Relaxed structures: Pd5Ga3 with Pt on 6 of 20 Pd sites

The cell and atoms relaxed within their starting symmetry. The learned potential PET-MAD chose the sites of any additives.

The crystal (Ga6Pd7Pt3), relaxed in r2SCAN:
{"group": "Pm", "cell": {"a": 5.486, "b": 4.03, "c": 10.615, "beta": 90.14}, "sites": [["Ga", "1a", 0.0123, 0, 0.0039], ["Ga", "1a", 0.5079, 0, 0.4953], ["Ga", "1b", 0.1496, 0.5, 0.6501], ["Ga", "1b", 0.3441, 0.5, 0.145], ["Ga", "1b", 0.6515, 0.5, 0.85], ["Ga", "1b", 0.8345, 0.5, 0.3556], ["Pd", "1a", 0.0158, 0, 0.5085], ["Pd", "1a", 0.0801, 0, 0.2379], ["Pd", "1a", 0.4023, 0, 0.7259], ["Pd", "1a", 0.5213, 0, 0.9913], ["Pd", "1a", 0.9025, 0, 0.774], ["Pd", "1b", 0.3005, 0.5, 0.3947], ["Pd", "1b", 0.8105, 0.5, 0.1045], ["Pt", "1a", 0.5805, 0, 0.2625], ["Pt", "1b", 0.1947, 0.5, 0.8988], ["Pt", "1b", 0.6919, 0.5, 0.602]]}
